Relaxed structures: amorphous SiO2/HfO2 with an oxide layer of 75% Be and 25% Zr

Each slab has the added oxide between SiO2 below and HfO2 above. Learned potentials melted, quenched and relaxed it. DFT then relaxed only its middle, for up to 12 steps.

A slab (Be6Hf24O106Si24Zr2), relaxed in r2SCAN:
162
Lattice="10.5 0 0 0 10.5 0 0 0 28" pbc="T T F"
O 5.676 0.878 5.121
O 5.989 3.707 5.254
O 4.788 8.552 5.337
O 7.83 5.786 5.529
O 5.156 6.067 5.884
Si 5.198 10.013 5.941
Si 5.959 2.256 6.004
Si 6.423 5.077 6.03
O -0.001 6.681 5.976
O 2.629 6.923 6.016
Si 4.192 7.309 6.243
O 2.158 2.069 6.398
O 1.403 4.589 6.393
Si 8.938 6.659 6.384
O 8.448 8.192 6.377
O 8.978 0.225 6.612
O 7.445 2.252 6.627
O 3.774 10.405 6.61
Si 1.363 6.176 6.716
O 10.113 2.678 6.919
O 6.44 9.789 6.962
O 4.737 2.256 7.104
Si 1.163 3.161 7.08
Si 3.377 1.341 7.194
Si 8.837 1.728 7.224
Si 8.029 9.513 7.17
O 6.666 4.734 7.624
O 4.245 7.67 7.841
O 8.926 6.031 7.894
O 1.363 6.406 8.344
O 6.693 7.176 8.465
O 1.645 3.34 8.635
Si 7.486 5.762 8.578
O 2.813 1.052 8.691
O 8.643 1.626 8.832
O 8.263 9.516 8.78
Si 5.213 7.354 9.082
O 0.487 8.545 9.395
Si 8.683 0.278 9.725
Si 2.392 2.325 9.693
Si 0.968 7.04 9.728
O 5.051 5.965 9.893
O 7.593 5.176 10.071
O 4.684 8.518 10.14
O 3.782 2.881 10.373
O 10.121 0.15 10.485
Be 6.044 5.052 10.524
O 2.378 7.115 10.524
O 10.272 6.373 10.698
Si 0.679 9.453 10.735
O 7.558 0.451 10.835
Be 9.012 5.019 10.948
O 2.299 9.733 10.878
O 1.381 2.135 10.963
O 9.648 3.639 10.98
Si 3.278 8.406 10.963
Si 4.696 2.904 11.716
O 5.768 4.138 11.715
O 5.486 1.51 11.937
Si 0.277 2.966 11.852
O 0.341 8.489 11.981
Si 6.742 0.556 12.185
Si 9.835 7.144 12.226
O 8.665 5.799 12.329
O 3.615 8.05 12.509
O 8.549 8.204 12.478
O 1.118 4.098 12.693
O 6.244 9.597 12.656
O 10.121 2.048 13.084
O 3.786 2.996 13.07
O 6.233 7.163 13.316
Si 7.208 8.48 13.286
O 7.721 0.951 13.418
O 0.286 6.534 13.501
Zr 7.142 5.217 13.58
O 7.915 3.479 13.697
Si 1.147 5.203 13.841
Si 8.721 2.11 13.9
Hf 4.258 6.951 13.902
O 2.747 5.487 14.119
Be 3.919 4.174 14.195
O 5.183 5.103 14.229
Be 3.685 1.923 14.278
O 3.469 0.529 14.662
O 7.604 8.716 14.849
O 0.476 4.64 15.265
O 8.193 5.946 15.263
O 4.053 8.349 15.309
O 3.863 3.059 15.382
Be 3.311 9.787 15.363
O 8.826 2.081 15.543
Be 9.656 5.504 15.792
Zr 7.868 7.697 16.461
O 5.931 6.613 16.78
O 9.969 6.828 16.768
O 2.506 9.66 16.866
Hf 0.841 3.403 17.116
O 9.456 4.432 17.077
O 2.603 4.462 17.148
O 9.566 9.31 17.109
Hf 8.083 2.906 17.188
O 6.171 3.735 17.181
O 2.556 7.141 17.206
O 6.211 9.132 17.16
Hf 4.148 3.037 17.292
Hf 4.513 7.97 17.289
Hf 0.849 8.234 17.442
O 2.231 1.993 17.683
O 10.016 2.005 17.923
O 4.619 1.223 18.091
O 7.597 1.239 18.138
Hf 9.422 0.164 18.544
Hf 2.764 0.263 18.5
Hf 6.155 5.408 18.492
O 7.833 6.697 18.475
Hf 6.156 10.434 18.61
Hf 2.61 5.736 18.669
Hf 9.554 5.723 18.676
O 4.466 6.64 18.847
O 0.811 4.321 18.967
O 0.764 6.946 18.997
O 4.295 9.365 19.019
O 0.891 9.746 18.973
O 4.334 4.168 19.061
O 7.914 4.186 19.085
O 7.883 9.479 19.2
O 2.604 0.137 20.726
O 6.104 0.14 20.726
O 9.596 0.142 20.727
O 2.605 5.387 20.725
O 6.102 5.39 20.724
O 9.596 5.391 20.725
O 2.608 2.861 20.917
O 6.109 2.863 20.922
O 9.608 2.865 20.922
O 2.609 8.111 20.918
O 6.109 8.114 20.923
O 9.607 8.116 20.922
Hf 0.858 3.977 21.209
Hf 4.358 3.978 21.209
Hf 7.857 3.981 21.212
Hf 0.859 9.227 21.21
Hf 4.359 9.228 21.21
Hf 7.857 9.231 21.214
Hf 2.608 1.392 22.309
Hf 6.108 1.393 22.312
Hf 9.607 1.395 22.311
Hf 2.609 6.641 22.307
Hf 6.109 6.641 22.311
Hf 9.607 6.644 22.31
O 0.855 0.098 22.679
O 4.359 0.098 22.682
O 7.853 0.102 22.686
O 0.861 2.539 22.735
O 4.356 2.54 22.736
O 7.859 2.543 22.738
O 0.855 5.348 22.677
O 4.358 5.347 22.681
O 7.853 5.351 22.684
O 0.861 7.789 22.735
O 4.358 7.789 22.736
O 7.86 7.792 22.738

A slab (Be6Hf24O106Si24Zr2), relaxed in r2SCAN:
162
Lattice="10.5 0 0 0 10.5 0 0 0 28" pbc="T T F"
O 1.223 1.496 5.402
O 0.797 4.043 5.394
O 8.543 4.627 5.37
O 10.306 6.548 5.392
O 5.775 4.204 5.631
O 3.434 2.932 5.686
O 0.224 9.252 5.73
Si 10.056 5 5.875
Si 1.808 2.898 6.01
Si 1.114 0.074 6.183
Si 7.151 4.893 6.194
O 6.842 6.506 6.226
O 2.092 7.518 6.223
O 2.669 10.062 6.236
Si 0.482 7.724 6.274
O 4.549 8.046 6.532
Si 4.738 3.371 6.588
Si 3.081 8.616 6.87
Si 5.918 7.465 7.163
O 5.706 2.26 7.359
O 10.038 4.964 7.506
O 0.391 0.531 7.551
O 1.788 3.089 7.648
O 7.397 4.171 7.641
O 6.677 8.809 7.645
O 8.363 1.619 7.736
O 4.088 4.281 7.785
O 0.072 7.45 7.85
Si 7.131 2.637 8.126
Si 9.507 0.617 8.358
O 2.691 8.867 8.435
Si 2.647 4.184 8.52
O 1.87 5.605 8.51
Si 0.286 5.98 8.53
O 5.611 6.534 8.456
O 8.942 9.605 8.463
Si 7.537 9.067 8.991
O 7.207 2.537 9.731
O 9.674 1.28 9.825
Si 6.541 6.369 9.785
O 7.571 7.642 9.759
O 10.164 5.882 10.016
Si 3.002 8.766 10.002
O 2.976 4.132 10.12
O 4.62 8.719 10.113
O 6.832 10.035 10.11
O 7.589 5.214 10.162
Si 8.561 2.204 10.613
O 2.52 10.139 10.731
Si 9.02 5.164 10.948
O 5.39 6.235 10.918
O 2.339 7.554 10.864
O 3.596 1.957 11.037
O 9.354 3.576 10.996
Si 5.698 9.427 11.101
Si 3.593 3.5 11.453
Si 3.369 0.552 11.744
O 8.08 1.439 11.908
O 4.866 10.476 11.983
O 4.97 3.839 12.204
O 6.215 8.295 12.155
O 8.954 5.785 12.442
Si 5.425 6.898 12.377
Si 2.333 7.484 12.51
O 2.595 3.676 12.791
O 3.895 7.054 12.927
Be 8.878 0.985 13.025
O 1.382 6.254 13.105
O 2.661 0.847 13.191
O 1.808 8.818 13.154
O 10.298 0.461 13.374
O 6.289 5.903 13.388
Be 5.483 4.538 13.453
Be 1.836 4.809 13.461
Be 1.416 10.249 13.607
Be 7.956 5.908 13.67
Zr 3.678 2.421 14.324
O 8.069 1.153 14.45
O 5.307 1.351 14.361
O 8.408 7.341 14.448
O 6.597 9.495 14.399
O 4.9 4.039 14.789
Hf 10.367 6.154 14.781
Si 6.609 0.572 14.862
O 1.287 4.572 14.868
O 8.737 4.926 14.873
Si 7.593 8.485 15.225
O 1.3 10.283 15.215
Zr 9.926 0.538 15.342
O 8.662 9.467 15.951
O 3.104 2.658 16.221
O 0.448 7.52 16.166
O 10.113 2.333 16.348
O 6.422 0.382 16.505
O 6.604 8.014 16.455
O 6.905 2.918 16.584
O 3.481 0.073 16.742
O 6.858 5.422 16.747
O 3.475 8.078 16.684
Hf 8.507 4.149 16.817
O 3.394 5.249 16.801
O 10.366 5.177 16.798
Hf 1.698 4.161 16.866
Hf 5.233 4.2 16.851
Hf 1.787 9.313 16.927
Hf 5.067 9.315 17.137
O 10.389 10.235 17.311
Be 8.954 9.472 17.592
O 8.767 7.976 18.143
Hf 3.327 1.486 18.169
Hf 6.857 1.578 18.183
O 5.006 2.693 18.226
Hf 3.402 6.729 18.234
Hf 6.958 6.811 18.221
Hf 10.442 6.764 18.163
Hf 10.322 1.534 18.284
O 1.56 2.666 18.264
O 8.643 2.707 18.426
O 1.608 7.907 18.469
O 8.403 0.135 18.597
O 1.641 5.382 18.627
O 5.166 5.426 18.636
O 8.606 5.443 18.617
O 5.192 7.941 18.576
O 1.805 0.138 18.68
O 5.158 0.167 18.696
O 3.379 1.314 20.32
O 6.884 1.314 20.32
O 10.372 1.317 20.325
O 3.388 6.569 20.326
O 6.883 6.567 20.329
O 10.382 6.569 20.334
O 3.383 4.04 20.511
O 6.882 4.039 20.52
O 10.38 4.043 20.523
O 3.378 9.288 20.519
O 6.882 9.286 20.522
O 10.378 9.289 20.526
Hf 1.633 5.159 20.81
Hf 5.133 5.158 20.808
Hf 8.63 5.159 20.816
Hf 1.628 10.406 20.809
Hf 5.131 10.402 20.803
Hf 8.628 10.406 20.81
Hf 3.381 2.571 21.902
Hf 6.879 2.566 21.907
Hf 10.378 2.571 21.91
Hf 3.381 7.82 21.913
Hf 6.88 7.819 21.916
Hf 10.38 7.822 21.919
O 1.628 1.279 22.277
O 5.131 1.275 22.272
O 8.626 1.276 22.283
O 1.633 3.719 22.332
O 5.127 3.716 22.333
O 8.628 3.718 22.34
O 1.639 6.527 22.284
O 5.131 6.524 22.285
O 8.629 6.526 22.291
O 1.63 8.97 22.34
O 5.13 8.968 22.336
O 8.628 8.97 22.344

A slab (Be6Hf24O106Si24Zr2), relaxed in r2SCAN:
162
Lattice="10.5 0 0 0 10.5 0 0 0 28" pbc="T T F"
O 5.078 5.465 5.315
O 4.267 8.167 5.262
O 4.216 2.88 5.39
O 3.462 0.288 5.504
O 9.48 2.924 5.702
O 1.594 2.156 5.784
O 6.843 3.628 5.754
Si 5.203 6.975 5.941
O 1.657 8.867 5.901
Si 5.261 3.991 6.015
O 6.788 7.422 6.043
Si 3.259 9.254 6.012
O 10.28 0.239 6.137
Si 3.172 1.799 6.061
O 8.656 5.58 6.224
Si 0.085 1.847 6.333
Si 8.335 3.964 6.329
O 9.494 8.159 6.273
Si 0.212 9.227 6.624
Si 8.275 7.118 6.705
O 4.516 6.729 7.38
O 4.916 3.97 7.627
O 3.715 9.208 7.582
O 3.427 1.845 7.672
O 0.013 2.103 7.934
O 8.313 3.641 7.909
O 0.502 9.185 8.242
O 8.092 7.309 8.325
Si 3.869 7.798 8.38
Si 4.4 2.756 8.6
Si 9.313 2.744 8.803
O 2.362 7.375 8.808
O 5.733 1.923 8.995
Si 1.05 8.116 9.325
O 8.334 1.632 9.498
O 10.416 6.968 9.521
Si 8.807 6.804 9.67
O 4.788 7.831 9.733
O 8.075 5.367 9.76
O 3.504 3.108 9.901
Si 6.859 1.899 10.118
O 9.912 3.58 10.135
O 1.565 8.963 10.594
O 6.667 3.365 10.782
O 2.128 0.955 11.024
Si 7.143 4.883 11
O 6.491 0.685 11.109
O 8.473 7.451 11.084
Si 3.042 2.305 11.235
O 5.932 5.911 11.244
Si 5.219 7.398 11.252
Si 2.431 9.933 11.55
O 4.076 9.891 11.568
Si 9.745 4.234 11.651
O 6.325 8.459 11.872
Si 5.199 0.481 12.075
O 4.367 1.887 12.055
O 2.113 3.277 12.111
O 0.264 5.358 12.149
O 8.267 4.738 12.156
O 3.937 7.289 12.232
Si 7.909 8.353 12.284
O 8.994 9.531 12.364
O 9.974 2.93 12.702
O 1.89 9.472 13.023
Si 1.059 2.934 13.278
O 5.814 0.254 13.539
Be 0.776 5.645 13.575
Zr 10.315 10.342 13.639
O 7.896 7.675 13.794
O 1.116 1.467 13.9
Hf 3.045 7.747 13.915
Be 8.97 2.412 14.088
O 8.719 0.88 14.194
O 1.158 4.233 14.29
O 1.133 6.984 14.312
O 7.563 3.091 14.443
Zr 6.582 1.358 14.944
O 3.658 6.058 14.879
O 4.208 8.894 14.978
O 6.282 5.973 15.086
Si 7.685 6.766 15.081
O 4.998 2.551 15.183
O 8.851 5.629 15.25
O 10.318 9.18 15.23
O 9.756 2.966 15.385
Be 8.366 4.052 15.367
Be 0.778 7.887 15.582
Be 0.835 3.687 15.728
Si 4.872 5.907 15.856
O 2.172 8.182 16.525
O 5.422 0.462 16.62
O 2.223 3.353 16.569
O 7.747 7.571 16.569
O 7.986 0.717 16.821
Hf 4 2.324 16.805
O 2.866 0.582 16.887
O 10.356 7.523 16.934
Hf 3.982 9.332 16.868
O 0.025 0.701 16.994
O 7.945 4.067 16.984
O 4.812 4.667 16.99
O 0.078 4.269 17.052
O 4.857 7.123 17.059
Hf 9.446 9.498 17.11
Hf 9.4 2.359 17.338
Hf 9.398 5.836 17.382
Be 4.368 5.865 18.131
Hf 6.621 0.553 18.336
O 5.534 2.389 18.282
Hf 1.533 0.649 18.416
Hf 1.592 4.086 18.433
Hf 6.597 7.587 18.435
Hf 1.461 7.669 18.394
O 5.513 9.269 18.423
Hf 6.578 4.086 18.477
O 0.304 9.372 18.61
O 2.941 5.849 18.74
O 8.052 9.3 18.724
O 0.347 2.418 18.755
O 0.404 5.907 18.782
O 2.847 9.3 18.837
O 8.017 2.342 18.898
O 2.897 2.396 18.88
O 8.089 5.953 18.859
O 5.629 5.847 19.026
O 1.717 0.611 20.52
O 6.967 0.608 20.52
O 1.717 4.109 20.522
O 6.964 4.11 20.522
O 1.717 7.61 20.519
O 6.967 7.606 20.519
O 4.244 0.61 20.721
O 9.497 0.607 20.72
O 4.245 4.112 20.72
O 9.495 4.104 20.721
O 4.246 7.61 20.718
O 9.495 7.607 20.718
Hf 3.134 2.361 21.005
Hf 8.384 2.355 21.006
Hf 3.133 5.861 21.005
Hf 8.384 5.856 21.004
Hf 3.134 9.359 21.005
Hf 8.385 9.358 21.005
Hf 0.473 0.605 22.107
Hf 5.72 0.608 22.107
Hf 0.47 4.104 22.107
Hf 5.719 4.11 22.108
Hf 0.47 7.606 22.106
Hf 5.722 7.608 22.106
O 1.768 2.357 22.478
O 4.574 2.362 22.533
O 7.015 2.357 22.477
O 9.827 2.355 22.532
O 1.768 5.86 22.478
O 4.577 5.862 22.532
O 7.019 5.861 22.479
O 9.828 5.856 22.529
O 1.768 9.357 22.478
O 4.576 9.358 22.531
O 7.017 9.361 22.476
O 9.827 9.356 22.531

A slab (Be6Hf24O106Si24Zr2), relaxed in r2SCAN:
162
Lattice="10.5 0 0 0 10.5 0 0 0 28" pbc="T T F"
O 6.141 0.869 5.221
O 4.824 8.987 5.342
O 6.362 3.542 5.448
O 5.346 5.989 5.399
O 8.602 1.873 5.508
O 3.577 0.885 5.841
Si 7.016 2.098 5.848
Si 4.957 0.007 5.949
O 0.947 1.643 5.982
O 10.083 3.88 5.971
O 9.335 6.486 6.032
Si 5.143 7.518 6.009
O 1.465 5.712 6.075
Si 9.977 2.309 6.317
Si 5.979 4.816 6.378
Si 10.425 5.354 6.527
O 6.708 7.78 6.489
O 1.809 9.721 6.634
Si 2.174 0.802 6.662
Si 7.979 6.825 6.907
O 3.753 7.246 6.872
O 7.331 5.355 7.097
Si 2.366 6.455 7.226
O 6.782 2.084 7.461
O 5.356 10.391 7.547
O 5.014 4.557 7.658
O 1.222 7.476 7.771
O 9.706 1.882 7.863
Si 1.21 9.049 7.981
O 10.347 5.186 8.143
O 8.545 7.534 8.227
Si 6.513 0.741 8.318
O 2.41 1.189 8.258
O 10.334 9.829 8.257
O 7.905 10.429 8.336
O 2.702 5.34 8.353
Si 9.359 0.531 8.698
Si 4.13 4.897 8.974
O 2.228 9.36 9.249
Si 2.463 0.405 9.685
O 6.089 1.408 9.736
O 8.283 5.179 9.656
Si 9.928 5.244 9.68
Si 8.315 6.846 9.715
O 4.104 3.47 9.765
O 4.755 6.096 9.845
O 9.369 0.793 10.284
O 9.874 6.803 10.291
O 3.785 0.895 10.442
Si 4.799 2.151 10.397
O 7.025 7.313 10.538
O 0.24 4.198 10.575
O 1.355 0.762 10.799
Si 5.69 6.519 11.121
Si 10.427 0.839 11.497
O 5.233 2.612 11.906
O 5.971 5.234 12.004
O 4.923 7.681 11.953
Si 0.274 3.789 12.138
O 10.283 2.249 12.292
O 7.735 0.489 12.637
Be 5.16 4.129 12.621
O 1.77 3.998 12.685
O 10.191 10.265 12.716
O 9.753 4.641 13.063
O 5.011 10.097 13.076
Zr 6.13 1.234 13.209
Si 5.095 8.515 13.313
Be 8.924 0.436 13.515
O 4.154 4.177 13.762
O 0.641 7.414 13.775
O 7.377 2.995 13.92
Be 8.591 3.939 13.928
Si 2.628 3.911 14.075
O 6.484 8.124 14.08
O 3.872 8.111 14.315
Zr 0.019 9.081 14.492
O 2.353 2.431 14.716
O 1.948 9.999 14.819
Hf 10.432 5.91 14.872
O 8.878 7.393 14.877
O 9.176 0.293 15.001
O 1.874 5.01 15.105
Si 7.286 7.295 15.204
O 6.022 1.276 15.258
Be 6.939 2.516 15.305
O 9.03 4.519 15.303
O 6.689 5.766 15.399
Si 3.002 8.841 15.427
Hf 2.319 1.125 16.117
Be 7.754 4.692 16.113
O 1.994 7.821 16.162
O 3.831 9.891 16.43
O 10.41 9.243 16.529
O 7.293 3.147 16.623
O 7.003 7.854 16.721
O 0.561 1.674 16.872
O 3.927 1.964 16.934
O 4.153 4.745 16.944
O 0.167 6.248 16.933
Hf 2.483 5.926 16.986
Hf 9.357 0.405 17.102
O 4.167 7.228 17.093
Hf 5.538 0.657 17.203
O 7.426 10.495 17.276
Hf 5.775 5.961 17.398
O 7.835 5.396 17.546
Be 9.383 5.783 17.995
O 2.039 4.3 18.156
Hf 0.437 8.24 18.266
O 2.004 9.568 18.424
Hf 0.577 2.963 18.526
Hf 3.984 3.298 18.455
Hf 3.703 8.597 18.513
Hf 7.394 8.722 18.52
Hf 7.668 3.548 18.566
O 5.463 9.643 18.563
O 9.171 1.853 18.749
O 9.613 4.354 18.654
O 9.322 9.572 18.669
O 5.736 1.887 18.803
O 5.782 4.424 18.786
O 2.207 7.004 18.84
O 9.244 7.075 18.911
O 2.314 1.942 18.999
O 5.93 7.164 19.001
O 0.503 2.993 20.573
O 3.996 2.995 20.571
O 7.504 2.992 20.57
O 0.501 8.242 20.568
O 3.996 8.245 20.568
O 7.504 8.243 20.565
O 0.506 0.466 20.762
O 4.004 0.47 20.762
O 7.506 0.468 20.764
O 0.507 5.715 20.764
O 4.004 5.719 20.763
O 7.506 5.717 20.757
Hf 5.756 6.834 21.049
Hf 2.254 1.587 21.055
Hf 5.756 1.585 21.054
Hf 9.256 1.584 21.055
Hf 2.254 6.836 21.054
Hf 9.257 6.834 21.051
Hf 0.506 4.249 22.157
Hf 4.004 4.252 22.154
Hf 7.507 4.251 22.15
Hf 0.505 9.498 22.153
Hf 4.004 9.501 22.152
Hf 7.505 9.497 22.151
O 2.254 2.959 22.527
O 5.754 2.96 22.522
O 9.255 2.957 22.526
O 2.252 8.209 22.523
O 5.755 8.208 22.517
O 9.254 8.206 22.52
O 5.755 0.149 22.581
O 9.256 0.147 22.582
O 2.256 0.151 22.582
O 2.257 5.402 22.584
O 5.758 5.4 22.578
O 9.254 5.4 22.58

A slab (Be6Hf24O106Si24Zr2), relaxed in r2SCAN:
162
Lattice="10.5 0 0 0 10.5 0 0 0 28" pbc="T T F"
O 1.266 4.502 5.237
O 0.423 7.21 5.345
O 9.204 5.132 5.414
O 2.024 1.841 5.562
O 6.231 4.824 5.602
O 1.295 9.807 5.63
O 7.524 7.031 5.67
Si 0.225 5.643 5.801
O 9.134 9.117 5.785
O 6.347 9.361 5.752
O 3.734 3.728 5.946
Si 7.704 5.474 6.008
Si 2.143 3.384 6.066
Si 0.193 8.676 6.07
Si 7.675 8.526 6.232
O 3.873 10.435 6.154
Si 2.305 0.413 6.296
Si 4.957 4.532 6.63
Si 5.14 9.681 6.827
O 4.251 5.845 7.268
O 0.579 5.734 7.395
O 1.551 3.405 7.608
O 7.866 5.01 7.557
O 4.654 8.32 7.566
O 0.396 8.59 7.662
O 5.615 3.677 7.847
O 2.048 0.667 7.879
O 7.579 8.41 7.857
O 5.914 10.472 8.028
O 7.849 2.363 8.296
Si 7.139 3.821 8.376
Si 4.088 7.032 8.356
Si 1.022 4.642 8.52
O 2.556 7.418 8.706
Si 7.001 9.549 8.852
Si 1.189 8.236 9.01
O 8.229 10.495 9.295
Si 2.326 0.36 9.443
O 2.304 4.412 9.625
O 10.272 4.729 9.557
Si 7.926 1.53 9.723
O 4.855 6.614 9.678
O 3.799 10.202 9.713
O 7.059 4.321 9.938
O 0.19 7.331 9.87
O 1.367 9.616 9.855
O 6.216 9.106 10.186
O 2.078 1.738 10.266
O 6.437 1.604 10.407
Si 10.104 6.017 10.565
Si 2.688 3.201 10.702
O 8.94 2.011 10.844
Si 4.811 9.597 10.833
O 8.551 6.243 10.921
O 4.268 2.869 11.011
Si 7.346 5.205 11.265
Si 4.641 6.702 11.289
Si 5.376 1.837 11.594
O 3.243 6.045 11.706
O 4.393 8.275 11.658
O 6.026 6.014 11.802
O 4.847 0.3 11.929
O 0.504 5.812 11.883
O 2.11 3.76 12.113
Si 1.962 5.35 12.404
O 7.904 4.259 12.477
Zr 8.772 2.198 12.857
O 6.061 2.177 13.035
O 0.11 2.103 13.12
Be 0.962 0.906 13.429
O 2.48 0.68 13.784
O 2.46 8.561 13.849
Be 3.316 9.83 13.832
O 8.075 0.48 13.94
O 0.105 10.182 13.869
Be 7.789 4.447 14.034
O 1.914 5.797 13.972
Be 0.997 8.998 14.044
O 4.469 4.923 14.062
Zr 6.093 0.859 14.643
O 4.674 9.922 14.65
O 8.416 3.208 14.692
Be 1.966 7.272 14.672
Be 9.271 10.27 14.656
O 7.067 5.413 14.873
O 0.464 7.846 14.909
Si 5.528 5.729 14.992
O 5.208 7.307 14.992
O 2.107 3.131 15.136
Hf 2.975 4.804 15.418
Hf 2.761 1.397 15.694
O 4.632 1.812 16.028
O 2.689 6.94 16.118
O 9.327 9.588 16.115
O 6.997 1.27 16.327
Si 10.142 8.157 16.261
Hf 4.291 8.468 16.306
O 4.896 5.032 16.421
O 2.649 9.964 16.43
O 9.172 6.92 16.476
Hf 8.338 2.958 16.703
O 9.431 1.516 17.328
O 5.513 9.823 17.297
O 2.091 4.728 17.357
O 9.222 4.474 17.518
O 2.038 1.762 17.642
O 0.599 8.335 17.592
O 5.455 7.24 17.699
Hf 5.597 1.501 17.913
O 6.687 3.277 17.896
Hf 2.129 6.742 18.13
Hf 9.097 10.308 18.238
Hf 5.527 4.996 18.343
Hf 9.067 6.224 18.292
O 3.239 8.39 18.361
O 8.105 8.426 18.443
Hf 2.228 10.174 18.406
O 4.317 3.167 18.533
Hf 2.433 3.387 18.725
Hf 6.198 8.697 18.767
O 7.235 0.454 18.97
O 3.948 0.575 19.042
O 7.238 5.844 19.045
O 0.447 6.075 19.049
O 0.375 0.197 19.07
O 3.712 5.707 19.064
O 5.63 4.442 20.649
O 9.127 4.446 20.646
O 2.127 4.45 20.646
O 2.122 9.696 20.646
O 9.118 9.696 20.649
O 5.628 9.693 20.651
O 2.127 1.721 20.848
O 2.125 6.973 20.832
O 5.624 6.967 20.84
O 9.122 6.97 20.836
O 5.627 1.717 20.855
O 9.125 1.721 20.85
Hf 0.374 0.606 21.135
Hf 3.875 0.606 21.142
Hf 7.376 0.604 21.143
Hf 0.373 5.856 21.124
Hf 3.873 5.853 21.13
Hf 7.374 5.851 21.13
Hf 2.127 3.192 22.232
Hf 5.629 3.189 22.236
Hf 9.129 3.192 22.234
Hf 2.123 8.437 22.225
Hf 5.625 8.434 22.23
Hf 9.123 8.435 22.228
O 0.376 4.481 22.597
O 3.874 4.48 22.602
O 7.379 4.479 22.604
O 0.37 9.726 22.6
O 3.87 9.725 22.604
O 7.372 9.723 22.609
O 0.378 2.04 22.663
O 3.876 2.04 22.668
O 7.378 2.038 22.671
O 0.375 7.285 22.652
O 3.871 7.285 22.656
O 7.374 7.283 22.656

A slab (Be6Hf24O106Si24Zr2), relaxed in r2SCAN:
162
Lattice="10.5 0 0 0 10.5 0 0 0 28" pbc="T T F"
O 4.432 2.27 5.274
O 1.666 3.479 5.391
O 6.175 0.134 5.559
O 9.395 3.806 5.618
O 7.003 2.709 5.692
O 8.606 9.774 5.943
Si 5.783 1.675 6.001
Si 3.135 2.977 6.007
O 7.207 5.324 6.234
O 6.801 7.912 6.216
Si 0.353 3.848 6.342
Si 7.929 3.869 6.345
O 0.163 8.031 6.266
Si 7.053 9.508 6.386
O 0.58 0.2 6.499
O 3.737 4.37 6.572
O 2.503 6.864 6.719
Si 10.016 9.482 6.682
O 2.725 1.775 7.012
O 0.433 5.36 6.959
Si 6.63 6.561 7.121
Si 0.928 6.899 7.172
Si 3.577 5.791 7.318
O 5.041 6.431 7.409
Si 1.262 1.297 7.502
O 0.365 2.667 7.489
O 5.627 1.62 7.635
O 8.175 3.65 7.931
O 6.676 9.743 7.958
O 9.646 9.429 8.25
O 7.392 6.573 8.566
Si 6.426 0.661 8.693
O 2.892 5.455 8.749
O 0.65 7.372 8.727
O 1.536 0.612 8.931
O 7.923 1.244 8.956
Si 7.905 2.839 9.318
Si 10.27 8.514 9.449
O 5.468 0.42 9.927
O 6.49 3.337 9.94
Si 7.98 6.665 10.073
O 9.018 7.892 10.228
Si 3.314 5.827 10.272
O 8.853 5.299 10.411
Si 1.387 0.258 10.491
O 3.868 7.359 10.505
O 0.768 9.251 10.482
O 8.896 2.805 10.675
O 4.304 4.614 10.658
O 2.902 0.454 11.014
O 6.839 6.761 11.136
Si 4.491 0.572 11.2
Si 5.431 3.586 11.164
O 2.073 5.784 11.289
O 0.408 1.126 11.362
Si 9.265 4.192 11.48
O 4.833 2.14 11.617
O 0.336 3.99 11.817
Si 4.057 8.154 11.93
O 4.796 9.612 11.92
Be 9.64 1.492 11.988
Be 6.232 6.129 12.332
O 6.116 4.439 12.367
Si 1.071 5.313 12.417
O 10.371 6.348 12.718
O 5.013 7.125 12.796
O 2.68 8.315 12.8
O 8.612 4.179 12.981
O 9.046 1.366 13.389
Be 7.086 4.431 13.61
O 8.868 8.521 13.609
O 4.271 1.229 13.945
O 1.716 4.985 13.857
O 7.063 6.098 13.945
O 6.576 0.131 14.094
Zr 9.263 6.649 14.299
Be 3.834 2.597 14.407
O 4.097 4.11 14.386
Zr 8.42 10.134 14.474
Hf 2.331 8.436 14.724
Si 5.14 0.213 14.794
Hf 9.223 3.064 14.79
Hf 5.534 7.267 14.759
O 7.117 3.436 14.873
Si 2.952 5.103 14.896
O 3.472 6.665 14.939
O 4.41 9.203 14.925
O 0.473 7.649 15.172
O 1.635 10.255 15.194
O 0.386 2.123 15.255
O 6.935 8.5 15.431
O 9.427 4.938 15.504
O 2.857 2.287 15.58
Si 1.6 1.246 15.785
O 5.511 0.941 16.326
O 8.543 1.904 16.433
O 2.421 4.861 16.439
O 9.204 9.855 16.383
Hf 6.741 2.83 16.724
O 5.576 6.554 16.683
O 8.82 7.201 16.943
O 4.951 3.678 17.111
O 2.189 8.015 17.063
Hf 0.077 8.415 17.09
O 1.82 1.185 17.41
Hf 6.944 8.117 17.365
Hf 3.097 2.963 17.515
O 4.854 9.02 17.731
Be 3.595 8.121 17.751
O 7.315 4.428 17.857
Hf 8.937 0.634 18.109
O 0.239 4.617 18.159
Hf 9.02 5.537 18.183
Hf 1.851 5.826 18.232
Hf 5.446 0.316 18.333
Hf 5.301 5.372 18.31
O 7.299 9.771 18.378
O 0.149 9.867 18.437
O 7.016 1.744 18.6
Be 1.065 0.627 18.702
O 3.925 1.642 18.748
O 3.712 6.921 18.72
O 0.155 7.069 18.688
O 10.422 1.771 18.84
O 3.334 4.478 18.796
O 7.005 6.748 18.827
O 1.83 0.52 20.388
O 5.331 0.524 20.388
O 8.837 0.52 20.389
O 1.829 5.77 20.389
O 5.328 5.772 20.387
O 8.837 5.771 20.389
O 1.829 3.048 20.585
O 8.827 3.048 20.586
O 5.326 3.051 20.581
O 1.826 8.298 20.588
O 5.325 8.3 20.585
O 8.823 8.297 20.587
Hf 0.078 1.935 20.872
Hf 3.577 1.937 20.872
Hf 7.076 1.938 20.873
Hf 0.075 7.185 20.875
Hf 3.575 7.187 20.874
Hf 7.074 7.187 20.875
Hf 1.829 4.521 21.974
Hf 5.326 4.522 21.972
Hf 8.83 4.522 21.973
Hf 1.827 9.772 21.974
Hf 5.326 9.773 21.973
Hf 8.827 9.771 21.974
O 0.078 0.565 22.346
O 3.576 0.567 22.345
O 7.078 0.567 22.343
O 0.079 5.816 22.349
O 3.576 5.818 22.346
O 7.078 5.816 22.344
O 0.078 3.375 22.396
O 3.579 3.376 22.398
O 7.075 3.377 22.398
O 0.074 8.625 22.398
O 3.577 8.627 22.399
O 7.072 8.626 22.401
